Relaxed structures from a DFT study of Zr in place of Ti at the 180° domain wall on (100) in tetragonal BaTiO3

They can include metastable forms and reference structures, such as a clean host or a free molecule. Learned potentials proposed many of the starting structures, and made any amorphous part.

The defect with the wall at one place (Ba36O108Ti35Zr), relaxed in r2SCAN+rVV10:
180
Lattice="8.3186 0 0 0 7.8106 0 -0.0004 0 35.1627" pbc="T T T"
Ba 4.144 0.019 0.012
Ba 8.304 0.019 0.011
O 2.065 1.971 0.012
O 6.224 1.971 0.011
Ba 4.144 3.924 0.012
Ba 8.304 3.924 0.011
O 2.064 5.876 0.012
O 6.224 5.876 0.011
O 2.113 0.018 1.959
O 6.273 0.018 1.959
O 0.101 1.971 1.965
Ti 1.932 1.972 1.962
O 4.261 1.971 1.965
Ti 6.092 1.972 1.964
O 2.113 3.924 1.959
O 6.272 3.923 1.959
O 0.101 5.876 1.965
Ti 1.932 5.877 1.964
O 4.261 5.877 1.965
Ti 6.092 5.877 1.963
Ba 4.086 0.019 3.911
Ba 8.246 0.019 3.911
O 2.113 1.971 3.911
O 6.273 1.971 3.911
Ba 4.086 3.924 3.911
Ba 8.246 3.924 3.911
O 2.113 5.876 3.911
O 6.273 5.876 3.911
O 2.107 0.018 5.859
O 6.266 0.019 5.859
O 0.101 1.971 5.859
Ti 1.927 1.971 5.86
O 4.262 1.971 5.859
Ti 6.087 1.971 5.859
O 2.107 3.924 5.859
O 6.266 3.924 5.859
O 0.102 5.876 5.859
Ti 1.927 5.876 5.859
O 4.261 5.876 5.859
Ti 6.087 5.876 5.859
Ba 4.086 0.019 7.808
Ba 8.246 0.019 7.808
O 2.113 1.971 7.807
O 6.273 1.971 7.808
Ba 4.086 3.924 7.808
Ba 8.246 3.924 7.808
O 2.113 5.876 7.807
O 6.273 5.876 7.808
O 2.112 0.018 9.758
O 6.273 0.018 9.761
O 0.1 1.971 9.754
Ti 1.932 1.971 9.759
O 4.262 1.971 9.753
Ti 6.093 1.972 9.753
O 2.112 3.924 9.758
O 6.272 3.923 9.761
O 0.1 5.876 9.753
Ti 1.932 5.876 9.754
O 4.261 5.876 9.753
Ti 6.092 5.877 9.756
Ba 4.144 0.02 11.706
Ba 8.304 0.019 11.707
O 2.065 1.971 11.705
O 6.224 1.97 11.71
Ba 4.144 3.923 11.706
Ba 8.304 3.924 11.707
O 2.064 5.877 11.704
O 6.223 5.876 11.709
O 2.017 0.019 13.651
O 6.175 0.018 13.658
Ti 2.198 1.971 13.666
O 4.031 1.971 13.661
Ti 6.355 1.973 13.655
O 8.186 1.971 13.662
O 2.016 3.924 13.651
O 6.175 3.922 13.658
Ti 2.198 5.876 13.652
O 4.029 5.876 13.659
Ti 6.355 5.878 13.66
O 8.185 5.876 13.66
Ba 0.043 0.021 15.607
Ba 4.201 0.021 15.606
O 2.019 1.971 15.605
O 6.176 1.97 15.616
Ba 0.043 3.922 15.607
Ba 4.201 3.921 15.606
O 2.012 5.877 15.593
O 6.174 5.876 15.611
O 2.025 0.023 17.545
O 2.024 3.919 17.545
Ti 2.208 5.876 17.532
O 6.177 0.02 17.569
Ti 2.205 1.971 17.574
O 4.035 1.971 17.563
Ti 6.352 1.971 17.555
O 8.18 1.971 17.565
O 6.177 3.922 17.569
O 4.037 5.876 17.552
Ti 6.357 5.877 17.559
O 8.178 5.876 17.551
O 2.004 5.876 19.439
Ba 0.008 0.035 19.507
Ba 4.219 0.025 19.511
O 2.033 1.971 19.515
O 6.175 1.971 19.526
Ba 0.008 3.907 19.507
Ba 4.219 3.917 19.511
O 6.194 5.876 19.522
O 6.189 0.02 21.493
O 1.984 0.095 21.492
Ti 2.22 1.971 21.493
O 4.047 1.971 21.493
Ti 6.353 1.971 21.493
O 8.168 1.971 21.493
O 1.983 3.847 21.492
O 6.189 3.922 21.493
Zr 2.105 5.876 21.493
O 4.163 5.876 21.493
Ti 6.28 5.877 21.492
O 8.195 5.876 21.493
Ba 0.008 0.035 23.478
Ba 4.219 0.025 23.475
O 2.033 1.97 23.47
O 6.175 1.971 23.46
Ba 0.008 3.907 23.478
Ba 4.219 3.917 23.475
O 2.004 5.876 23.547
O 6.194 5.876 23.464
O 2.025 0.022 25.439
O 6.177 0.02 25.417
Ti 2.206 1.972 25.412
O 4.035 1.971 25.423
Ti 6.352 1.972 25.43
O 8.18 1.971 25.421
O 2.025 3.919 25.439
O 6.177 3.922 25.417
O 4.037 5.876 25.434
Ti 6.357 5.877 25.426
O 8.178 5.876 25.435
Ti 2.208 5.878 25.453
Ba 0.044 0.021 27.378
Ba 4.202 0.022 27.379
O 2.018 1.97 27.38
O 6.175 1.97 27.37
Ba 0.044 3.922 27.378
Ba 4.202 3.922 27.379
O 2.01 5.876 27.392
O 6.173 5.876 27.375
O 2.023 0.018 29.331
O 6.181 0.018 29.323
Ti 2.202 1.972 29.319
O 4.029 1.971 29.326
Ti 6.36 1.973 29.33
O 8.185 1.971 29.325
O 2.023 3.923 29.331
O 6.181 3.922 29.323
Ti 2.202 5.878 29.333
O 4.028 5.876 29.328
Ti 6.36 5.878 29.325
O 8.185 5.876 29.327
Ba 0.043 0.019 31.275
Ba 4.201 0.02 31.275
O 2.016 1.97 31.276
O 6.176 1.97 31.272
Ba 0.043 3.924 31.275
Ba 4.201 3.924 31.275
O 2.014 5.876 31.278
O 6.175 5.876 31.273
O 2.016 0.018 33.228
O 6.175 0.019 33.226
Ti 2.197 1.972 33.22
O 4.029 1.971 33.221
Ti 6.355 1.972 33.225
O 8.186 1.971 33.221
O 2.016 3.923 33.228
O 6.175 3.923 33.226
Ti 2.197 5.877 33.225
O 4.028 5.876 33.221
Ti 6.355 5.877 33.222
O 8.186 5.877 33.221

The defect with the wall at one place (Ba36O108Ti35Zr), relaxed in r2SCAN+rVV10:
180
Lattice="8.3186 0 0 0 7.8106 0 -0.0004 0 35.1627" pbc="T T T"
O 2.112 0.018 1.929
O 6.272 0.02 1.934
O 0.098 1.971 1.938
Ti 1.931 1.973 1.942
O 4.261 1.971 1.939
Ti 6.092 1.972 1.932
O 2.112 3.923 1.928
O 6.272 3.923 1.934
O 0.099 5.877 1.936
Ti 1.931 5.878 1.928
O 4.262 5.877 1.937
Ti 6.092 5.877 1.937
Ba 4.085 0.021 3.884
Ba 8.247 0.022 3.882
O 2.109 1.971 3.883
O 6.271 1.972 3.892
Ba 4.085 3.922 3.884
Ba 8.246 3.921 3.882
O 2.117 5.877 3.87
O 6.273 5.877 3.887
O 2.104 0.024 5.823
O 6.271 0.021 5.845
O 0.094 1.972 5.839
Ti 1.923 1.971 5.849
O 4.267 1.971 5.842
Ti 6.096 1.97 5.832
O 2.104 3.92 5.823
O 6.271 3.923 5.845
O 0.092 5.877 5.829
Ti 1.92 5.876 5.809
O 4.27 5.877 5.827
Ti 6.09 5.876 5.836
O 2.125 5.878 7.716
Ba 4.12 0.035 7.784
Ba 8.229 0.025 7.787
O 2.096 1.972 7.793
O 6.272 1.971 7.802
Ba 4.12 3.908 7.784
Ba 8.229 3.917 7.787
O 6.254 5.877 7.799
O 6.259 0.019 9.769
O 2.145 0.096 9.77
O 0.082 1.972 9.769
Ti 1.908 1.972 9.769
O 4.279 1.971 9.769
Ti 6.095 1.973 9.769
O 2.146 3.848 9.77
O 6.259 3.921 9.769
Zr 2.023 5.877 9.769
O 4.252 5.877 9.769
Ti 6.169 5.879 9.769
O 8.284 5.877 9.769
O 2.096 1.972 11.747
O 6.272 1.97 11.736
O 6.254 5.875 11.741
Ba 4.12 0.036 11.755
Ba 8.229 0.026 11.751
Ba 4.12 3.909 11.755
Ba 8.229 3.917 11.751
O 2.124 5.878 11.823
O 2.104 0.024 13.716
O 6.271 0.018 13.694
O 0.093 1.971 13.699
Ti 1.923 1.97 13.689
O 4.267 1.971 13.697
Ti 6.096 1.975 13.706
O 2.104 3.921 13.716
O 6.27 3.92 13.694
O 0.092 5.876 13.711
Ti 1.92 5.875 13.73
O 4.27 5.877 13.712
Ti 6.09 5.88 13.702
O 6.272 1.97 15.647
Ba 4.084 0.022 15.654
Ba 8.246 0.021 15.656
O 2.111 1.972 15.656
Ba 4.084 3.923 15.654
Ba 8.246 3.921 15.656
O 2.119 5.878 15.669
O 6.274 5.875 15.652
O 2.106 0.02 17.607
O 6.266 0.019 17.601
O 0.099 1.971 17.602
Ti 1.926 1.971 17.596
O 4.262 1.971 17.601
Ti 6.087 1.973 17.606
O 2.106 3.925 17.607
O 6.266 3.922 17.601
O 0.1 5.877 17.605
Ti 1.926 5.876 17.609
O 4.263 5.877 17.604
Ti 6.088 5.878 17.6
O 6.271 1.971 19.549
Ba 4.086 0.019 19.552
Ba 8.246 0.02 19.552
O 2.113 1.971 19.552
Ba 4.086 3.924 19.552
Ba 8.246 3.924 19.552
O 2.114 5.877 19.555
O 6.273 5.876 19.551
O 2.112 0.018 21.505
O 6.272 0.019 21.503
O 0.1 1.972 21.497
Ti 1.932 1.973 21.497
O 4.261 1.971 21.497
Ti 6.092 1.972 21.501
O 2.113 3.924 21.505
O 6.272 3.924 21.503
O 0.101 5.877 21.498
Ti 1.932 5.878 21.501
O 4.261 5.877 21.498
Ti 6.092 5.877 21.498
Ba 4.144 0.019 23.451
Ba 8.304 0.02 23.451
O 2.064 1.971 23.451
O 6.224 1.971 23.451
Ba 4.144 3.925 23.451
Ba 8.304 3.925 23.451
O 2.065 5.876 23.452
O 6.224 5.876 23.451
O 2.016 0.018 25.399
O 6.175 0.018 25.399
Ti 2.197 1.973 25.402
O 4.028 1.972 25.405
Ti 6.355 1.973 25.403
O 8.187 1.972 25.405
O 2.016 3.923 25.399
O 6.175 3.923 25.399
Ti 2.196 5.878 25.402
O 4.028 5.877 25.405
Ti 6.356 5.879 25.402
O 8.187 5.877 25.405
Ba 0.042 0.02 27.35
Ba 4.202 0.02 27.35
Ba 0.042 3.925 27.35
Ba 4.202 3.925 27.35
O 2.016 1.971 27.351
O 6.175 1.97 27.351
O 2.016 5.876 27.351
O 6.175 5.875 27.351
O 2.022 0.018 29.299
O 6.181 0.017 29.299
Ti 2.202 1.974 29.299
O 4.027 1.971 29.299
Ti 6.36 1.975 29.298
O 8.186 1.971 29.299
O 2.022 3.923 29.299
O 6.181 3.922 29.299
Ti 2.201 5.879 29.298
O 4.027 5.877 29.299
Ti 6.361 5.88 29.298
O 8.186 5.877 29.299
Ba 0.042 0.02 31.247
Ba 4.201 0.02 31.247
O 2.016 1.97 31.247
O 6.174 1.97 31.248
Ba 0.042 3.925 31.247
Ba 4.201 3.925 31.247
O 2.015 5.876 31.246
O 6.175 5.876 31.247
O 2.016 0.018 33.198
O 6.174 0.019 33.2
Ti 2.197 1.973 33.197
O 4.028 1.972 33.193
Ti 6.354 1.973 33.193
O 8.185 1.972 33.193
O 2.016 3.923 33.198
O 6.174 3.923 33.2
Ti 2.196 5.879 33.193
O 4.028 5.877 33.192
Ti 6.355 5.878 33.196
O 8.186 5.877 33.193
Ba 4.142 0.02 35.147
Ba 8.302 0.021 35.145
O 2.064 1.971 35.146
O 6.223 1.971 35.149
Ba 4.142 3.925 35.147
Ba 8.302 3.924 35.145
O 2.064 5.876 35.144
O 6.224 5.876 35.148

The defect with the wall at one place (Ba36O108Ti35Zr), relaxed in r2SCAN+rVV10:
180
Lattice="8.3186 0 0 0 7.8106 0 -0.0004 0 35.1627" pbc="T T T"
Ba 4.144 0.02 0.001
Ba 8.304 0.02 0.001
O 2.066 1.972 0.001
O 6.226 1.972 0.001
Ba 4.144 3.925 0.001
Ba 8.304 3.925 0.001
O 2.066 5.877 0.001
O 6.226 5.877 0.001
O 2.114 0.019 1.949
O 6.274 0.019 1.949
O 2.114 3.925 1.949
O 6.274 3.924 1.949
O 0.102 1.972 1.955
Ti 1.933 1.973 1.954
O 4.262 1.972 1.955
Ti 6.093 1.973 1.952
O 0.102 5.877 1.955
Ti 1.934 5.878 1.952
O 4.262 5.877 1.955
Ti 6.093 5.878 1.953
Ba 4.088 0.02 3.9
Ba 8.248 0.02 3.9
O 2.114 1.972 3.901
O 6.273 1.972 3.901
Ba 4.088 3.925 3.9
Ba 8.248 3.924 3.9
O 2.115 5.877 3.9
O 6.274 5.877 3.901
O 2.108 0.019 5.848
O 6.268 0.02 5.85
O 0.102 1.972 5.849
O 4.264 1.972 5.849
Ti 6.089 1.972 5.847
O 2.108 3.925 5.848
O 6.268 3.924 5.85
O 0.102 5.877 5.849
Ti 1.928 5.877 5.847
O 4.263 5.877 5.849
Ti 6.089 5.877 5.85
Ti 1.928 1.972 5.852
Ba 4.087 0.02 7.797
Ba 8.248 0.02 7.798
O 2.114 1.972 7.796
O 6.274 1.972 7.8
Ba 4.087 3.924 7.797
Ba 8.248 3.924 7.798
O 2.115 5.878 7.794
O 6.274 5.877 7.798
O 2.113 0.019 9.746
O 0.1 1.972 9.747
O 4.265 1.972 9.743
Ti 6.096 1.973 9.742
O 2.113 3.925 9.746
O 0.099 5.877 9.742
Ti 1.931 5.878 9.738
O 4.264 5.877 9.742
Ti 6.095 5.878 9.747
O 6.275 0.02 9.753
Ti 1.932 1.972 9.754
O 6.275 3.923 9.753
Ba 4.144 0.023 11.695
Ba 8.306 0.021 11.7
O 2.069 1.973 11.695
O 6.224 1.971 11.707
Ba 4.144 3.922 11.695
Ba 8.305 3.924 11.7
O 2.066 5.878 11.683
O 6.224 5.876 11.702
O 2.019 0.025 13.636
Ti 6.347 1.974 13.649
O 2.019 3.921 13.636
Ti 2.205 5.877 13.626
O 4.04 5.877 13.648
O 8.18 5.877 13.648
O 6.172 0.02 13.659
Ti 2.202 1.971 13.669
O 4.038 1.972 13.658
O 8.182 1.972 13.661
O 6.172 3.922 13.659
Ti 6.353 5.879 13.652
O 2.009 5.878 15.533
Ba 0.009 0.036 15.601
Ba 4.219 0.026 15.605
O 2.036 1.972 15.609
O 6.177 1.971 15.62
Ba 0.008 3.908 15.601
Ba 4.219 3.918 15.605
O 6.196 5.876 15.617
O 6.191 0.021 17.587
O 1.984 0.096 17.586
Ti 2.222 1.972 17.588
O 4.048 1.972 17.587
Ti 6.354 1.973 17.587
O 8.17 1.972 17.587
O 1.985 3.848 17.586
O 6.191 3.922 17.587
Zr 2.106 5.877 17.587
O 4.165 5.877 17.588
Ti 6.281 5.878 17.586
O 8.197 5.877 17.587
Ba 0.01 0.036 19.573
Ba 4.221 0.026 19.569
O 2.034 1.972 19.564
O 6.177 1.972 19.555
Ba 0.009 3.908 19.573
Ba 4.221 3.918 19.569
O 2.006 5.877 19.641
O 6.196 5.877 19.558
O 2.026 0.024 21.533
O 6.179 0.021 21.511
Ti 2.207 1.973 21.507
O 4.037 1.972 21.517
Ti 6.353 1.972 21.524
O 8.182 1.972 21.515
O 2.026 3.92 21.533
O 6.179 3.923 21.511
Ti 2.209 5.878 21.547
O 4.038 5.877 21.528
Ti 6.359 5.878 21.52
O 8.18 5.877 21.529
Ba 0.046 0.022 23.472
Ba 4.203 0.023 23.473
O 2.02 1.972 23.474
O 6.176 1.972 23.464
Ba 0.045 3.923 23.472
Ba 4.203 3.922 23.473
O 2.011 5.877 23.487
O 6.175 5.877 23.469
O 2.025 0.019 25.424
O 6.183 0.02 25.417
Ti 2.204 1.973 25.414
O 4.031 1.972 25.42
Ti 6.361 1.973 25.424
O 8.186 1.972 25.419
O 2.025 3.924 25.424
O 6.183 3.923 25.417
Ti 2.204 5.878 25.427
O 4.03 5.877 25.422
Ti 6.361 5.879 25.419
O 8.185 5.877 25.421
Ba 0.045 0.021 27.369
Ba 4.203 0.021 27.369
O 2.016 1.972 27.37
O 6.176 1.971 27.366
Ba 0.045 3.925 27.369
Ba 4.203 3.925 27.369
O 2.014 5.877 27.372
O 6.175 5.876 27.367
O 2.024 0.019 29.318
O 6.183 0.019 29.316
Ti 2.203 1.974 29.314
O 4.029 1.972 29.316
Ti 6.362 1.975 29.318
O 8.187 1.972 29.316
O 2.024 3.924 29.318
O 6.183 3.923 29.316
Ti 2.203 5.879 29.318
O 4.029 5.877 29.317
Ti 6.362 5.88 29.315
O 8.187 5.877 29.317
Ba 0.044 0.02 31.265
Ba 4.203 0.021 31.265
O 2.017 1.971 31.265
O 6.176 1.971 31.264
Ba 0.044 3.925 31.265
Ba 4.203 3.925 31.265
O 2.017 5.877 31.265
O 6.176 5.877 31.264
O 2.017 0.019 33.217
O 6.176 0.019 33.216
Ti 2.198 1.973 33.212
O 4.029 1.972 33.21
Ti 6.356 1.973 33.213
O 8.188 1.972 33.21
O 2.017 3.924 33.217
O 6.176 3.924 33.216
Ti 2.198 5.879 33.213
O 4.029 5.877 33.211
Ti 6.356 5.878 33.212
O 8.188 5.878 33.21

The defect with the wall at one place (Ba36O108Ti35Zr), relaxed in r2SCAN+rVV10:
180
Lattice="8.3186 0 0 0 7.8106 0 -0.0004 0 35.1627" pbc="T T T"
Ba 4.146 0.02 0.002
Ba 8.305 0.02 0.001
O 2.067 1.971 0.001
O 6.226 1.972 0.001
Ba 4.146 3.925 0.002
Ba 8.305 3.925 0.002
O 2.067 5.877 0.001
O 6.226 5.877 0.001
O 2.115 0.019 1.949
O 6.274 0.019 1.949
O 2.115 3.925 1.949
O 6.275 3.924 1.949
O 0.102 1.972 1.955
Ti 1.934 1.973 1.954
O 4.263 1.972 1.955
Ti 6.094 1.973 1.953
O 0.103 5.877 1.955
Ti 1.934 5.878 1.953
O 4.263 5.877 1.955
Ti 6.094 5.878 1.954
Ba 4.088 0.02 3.901
Ba 8.248 0.02 3.901
O 2.115 1.972 3.901
O 6.274 1.972 3.902
Ba 4.088 3.925 3.901
Ba 8.248 3.924 3.901
O 2.115 5.877 3.901
O 6.274 5.877 3.902
O 2.108 0.019 5.849
O 4.264 1.972 5.85
Ti 6.089 1.972 5.849
O 2.108 3.925 5.849
O 0.103 5.878 5.849
Ti 1.929 5.877 5.848
O 4.264 5.877 5.85
O 6.268 0.02 5.85
O 0.103 1.972 5.85
Ti 1.929 1.972 5.853
O 6.268 3.924 5.85
Ti 6.089 5.877 5.851
Ba 4.087 0.02 7.798
Ba 8.247 0.02 7.798
O 2.116 1.972 7.796
O 6.274 1.972 7.801
Ba 4.087 3.924 7.798
Ba 8.247 3.924 7.798
O 2.117 5.878 7.795
O 6.276 5.877 7.799
O 2.108 0.02 9.743
O 6.268 0.02 9.75
O 0.101 1.972 9.747
O 4.264 1.972 9.748
Ti 6.089 1.973 9.744
O 2.108 3.925 9.743
O 6.268 3.923 9.75
O 0.102 5.877 9.745
Ti 1.927 5.877 9.739
O 4.266 5.877 9.746
Ti 6.09 5.878 9.748
Ti 1.928 1.972 9.754
Ba 4.087 0.021 11.696
Ba 8.248 0.024 11.695
O 2.111 1.973 11.693
O 6.273 1.971 11.703
Ba 4.087 3.924 11.696
Ba 8.248 3.92 11.695
O 2.12 5.878 11.681
O 6.277 5.876 11.699
O 2.11 0.023 13.636
O 4.263 1.972 13.646
Ti 6.094 1.974 13.644
O 2.109 3.922 13.636
O 0.091 5.877 13.638
Ti 1.922 5.876 13.62
O 4.277 5.877 13.641
Ti 6.102 5.879 13.646
O 6.274 0.021 13.659
O 0.097 1.972 13.655
Ti 1.933 1.971 13.664
O 6.274 3.921 13.659
O 2.099 5.878 15.529
Ba 4.158 0.028 15.595
Ba 8.267 0.035 15.605
O 2.082 1.973 15.604
O 6.22 1.971 15.617
Ba 4.158 3.917 15.595
Ba 8.267 3.909 15.605
O 6.243 5.876 15.614
O 6.186 0.02 17.583
O 1.985 0.097 17.579
Ti 2.22 1.972 17.589
O 4.051 1.972 17.589
Ti 6.346 1.973 17.587
O 8.167 1.972 17.59
O 1.984 3.847 17.579
O 6.186 3.922 17.583
Zr 2.086 5.877 17.584
O 4.175 5.877 17.587
Ti 6.254 5.879 17.583
O 8.207 5.877 17.583
Ba 0.006 0.035 19.569
Ba 4.217 0.025 19.568
O 2.035 1.972 19.562
O 6.176 1.972 19.554
Ba 0.006 3.909 19.569
Ba 4.217 3.92 19.568
O 2.016 5.877 19.639
O 6.2 5.877 19.556
O 2.026 0.023 21.531
O 6.179 0.021 21.51
Ti 2.206 1.973 21.507
O 4.036 1.972 21.516
Ti 6.353 1.972 21.523
O 8.182 1.972 21.513
O 2.026 3.92 21.531
O 6.179 3.923 21.51
Ti 2.211 5.878 21.547
O 4.04 5.877 21.529
Ti 6.36 5.878 21.519
O 8.181 5.877 21.527
Ba 0.046 0.022 23.471
Ba 4.204 0.023 23.472
O 2.02 1.972 23.472
O 6.177 1.972 23.463
Ba 0.046 3.923 23.471
Ba 4.204 3.923 23.472
O 2.012 5.877 23.486
O 6.176 5.877 23.468
O 2.025 0.019 25.423
O 6.183 0.02 25.416
Ti 2.204 1.973 25.414
O 4.031 1.972 25.419
Ti 6.362 1.973 25.423
O 8.187 1.972 25.418
O 2.025 3.924 25.423
O 6.183 3.923 25.416
Ti 2.204 5.878 25.427
O 4.03 5.877 25.422
Ti 6.362 5.879 25.418
O 8.186 5.877 25.421
Ba 0.045 0.021 27.368
Ba 4.204 0.021 27.368
O 2.017 1.971 27.369
O 6.177 1.971 27.365
Ba 0.045 3.925 27.368
Ba 4.204 3.925 27.368
O 2.015 5.877 27.371
O 6.176 5.876 27.367
O 2.024 0.019 29.317
O 6.183 0.019 29.316
Ti 2.204 1.974 29.314
O 4.03 1.972 29.316
Ti 6.362 1.975 29.318
O 8.188 1.972 29.316
O 2.024 3.924 29.317
O 6.183 3.923 29.316
Ti 2.204 5.879 29.318
O 4.029 5.877 29.316
Ti 6.362 5.88 29.315
O 8.188 5.877 29.316
Ba 0.044 0.02 31.265
Ba 4.203 0.02 31.265
O 2.018 1.971 31.265
O 6.177 1.971 31.263
Ba 0.045 3.925 31.265
Ba 4.203 3.925 31.265
O 2.017 5.877 31.265
O 6.177 5.877 31.264
O 2.018 0.019 33.217
O 6.177 0.019 33.216
Ti 2.199 1.973 33.212
O 4.03 1.972 33.21
Ti 6.357 1.973 33.214
O 8.188 1.972 33.21
O 2.018 3.924 33.217
O 6.177 3.924 33.216
Ti 2.198 5.879 33.213
O 4.03 5.878 33.211
Ti 6.357 5.878 33.213
O 8.189 5.877 33.21

The defect with the wall at one place (Ba36O108Ti35Zr), relaxed in r2SCAN+rVV10:
180
Lattice="8.3186 0 0 0 7.8106 0 -0.0004 0 35.1627" pbc="T T T"
Ba 4.143 0.02 0.002
Ba 8.303 0.02 0.002
O 2.065 1.971 0.002
O 6.224 1.972 0.002
Ba 4.143 3.925 0.002
Ba 8.303 3.925 0.002
O 2.064 5.877 0.002
O 6.224 5.877 0.002
O 2.113 0.019 1.95
O 6.272 0.019 1.95
O 2.113 3.925 1.95
O 6.272 3.924 1.95
O 0.1 1.972 1.956
Ti 1.932 1.973 1.954
O 4.261 1.972 1.956
Ti 6.092 1.973 1.953
O 0.101 5.877 1.956
Ti 1.932 5.878 1.953
O 4.261 5.877 1.956
Ti 6.092 5.878 1.954
Ba 4.086 0.02 3.901
Ba 8.246 0.02 3.901
O 2.113 1.972 3.901
O 6.272 1.972 3.903
Ba 4.086 3.925 3.901
Ba 8.246 3.925 3.901
O 2.113 5.877 3.901
O 6.272 5.877 3.902
O 2.107 0.019 5.849
Ti 6.087 1.972 5.848
O 2.107 3.925 5.849
Ti 1.927 5.877 5.848
O 6.266 0.02 5.851
O 0.101 1.972 5.851
Ti 1.927 1.972 5.853
O 4.262 1.972 5.85
O 6.266 3.924 5.851
O 0.102 5.878 5.85
O 4.261 5.877 5.85
Ti 6.087 5.877 5.851
Ba 4.085 0.02 7.799
Ba 8.245 0.02 7.798
O 2.114 1.972 7.797
O 6.272 1.972 7.801
Ba 4.085 3.924 7.799
Ba 8.245 3.924 7.798
O 2.115 5.878 7.796
O 6.274 5.877 7.8
O 2.106 0.02 9.743
O 0.099 1.972 9.747
O 4.263 1.972 9.749
Ti 6.088 1.973 9.743
O 2.106 3.925 9.743
O 0.1 5.877 9.745
Ti 1.926 5.877 9.74
O 4.264 5.877 9.746
Ti 6.088 5.878 9.748
O 6.266 0.02 9.75
Ti 1.926 1.972 9.754
O 6.266 3.923 9.75
Ba 4.085 0.022 11.695
Ba 8.246 0.022 11.695
O 2.111 1.973 11.694
O 6.273 1.971 11.704
Ba 4.085 3.923 11.695
Ba 8.246 3.922 11.695
O 2.119 5.878 11.681
O 6.273 5.876 11.7
O 2.106 0.024 13.635
Ti 6.096 1.973 13.644
O 2.106 3.921 13.635
O 0.092 5.877 13.639
Ti 1.921 5.876 13.62
O 4.269 5.877 13.64
Ti 6.09 5.879 13.648
O 6.271 0.02 13.658
O 0.096 1.972 13.651
Ti 1.925 1.971 13.661
O 4.267 1.972 13.654
O 6.271 3.922 13.658
O 2.116 5.878 15.528
Ba 4.125 0.036 15.598
Ba 8.232 0.025 15.599
O 2.096 1.973 15.605
O 6.274 1.971 15.613
Ba 4.125 3.91 15.598
Ba 8.232 3.919 15.599
O 6.249 5.876 15.612
O 6.264 0.02 17.584
O 2.147 0.097 17.588
O 0.08 1.972 17.578
Ti 1.911 1.972 17.579
O 4.282 1.972 17.578
Ti 6.104 1.973 17.58
O 2.147 3.847 17.588
O 6.264 3.922 17.584
Zr 2.044 5.877 17.583
O 4.242 5.877 17.584
Ti 6.194 5.878 17.584
O 8.275 5.877 17.58
Ba 4.182 0.035 19.562
Ba 8.29 0.028 19.572
O 2.048 1.972 19.563
O 6.23 1.972 19.551
Ba 4.182 3.91 19.562
Ba 8.29 3.917 19.572
O 2.033 5.877 19.639
O 6.206 5.877 19.554
O 2.022 0.022 21.531
O 6.175 0.022 21.508
Ti 2.199 1.973 21.503
O 4.034 1.972 21.512
Ti 6.355 1.973 21.523
O 8.186 1.972 21.521
O 2.022 3.921 21.531
O 6.175 3.922 21.508
Ti 2.209 5.878 21.547
O 4.04 5.878 21.53
Ti 6.348 5.878 21.521
O 8.173 5.877 21.526
Ba 0.044 0.021 23.471
Ba 4.201 0.025 23.472
O 2.02 1.972 23.474
O 6.176 1.972 23.464
Ba 0.044 3.924 23.471
Ba 4.201 3.921 23.472
O 2.011 5.877 23.486
O 6.172 5.877 23.468
O 2.023 0.019 25.424
O 6.181 0.02 25.417
Ti 2.202 1.973 25.412
O 4.029 1.972 25.42
Ti 6.361 1.973 25.424
O 8.186 1.972 25.418
O 2.023 3.924 25.424
O 6.181 3.923 25.417
Ti 2.203 5.878 25.427
O 4.028 5.877 25.422
Ti 6.36 5.878 25.42
O 8.184 5.877 25.421
Ba 0.044 0.021 27.369
Ba 4.202 0.021 27.368
O 2.015 1.972 27.371
O 6.175 1.971 27.365
Ba 0.044 3.925 27.369
Ba 4.202 3.925 27.368
O 2.014 5.877 27.372
O 6.173 5.876 27.367
O 2.023 0.019 29.318
O 6.181 0.019 29.316
Ti 2.202 1.974 29.313
O 4.029 1.972 29.316
Ti 6.36 1.974 29.319
O 8.185 1.972 29.317
O 2.023 3.924 29.318
O 6.181 3.923 29.316
Ti 2.202 5.879 29.318
O 4.028 5.877 29.317
Ti 6.36 5.879 29.316
O 8.185 5.877 29.317
Ba 0.043 0.021 31.265
Ba 4.201 0.021 31.265
O 2.016 1.971 31.265
O 6.175 1.971 31.264
Ba 0.043 3.925 31.265
Ba 4.201 3.925 31.265
O 2.015 5.877 31.266
O 6.175 5.877 31.265
O 2.016 0.019 33.218
O 6.175 0.019 33.217
Ti 2.196 1.973 33.212
O 4.028 1.972 33.211
Ti 6.355 1.973 33.214
O 8.186 1.972 33.211
O 2.016 3.924 33.218
O 6.175 3.924 33.217
Ti 2.196 5.879 33.214
O 4.027 5.878 33.211
Ti 6.355 5.878 33.213
O 8.187 5.877 33.211
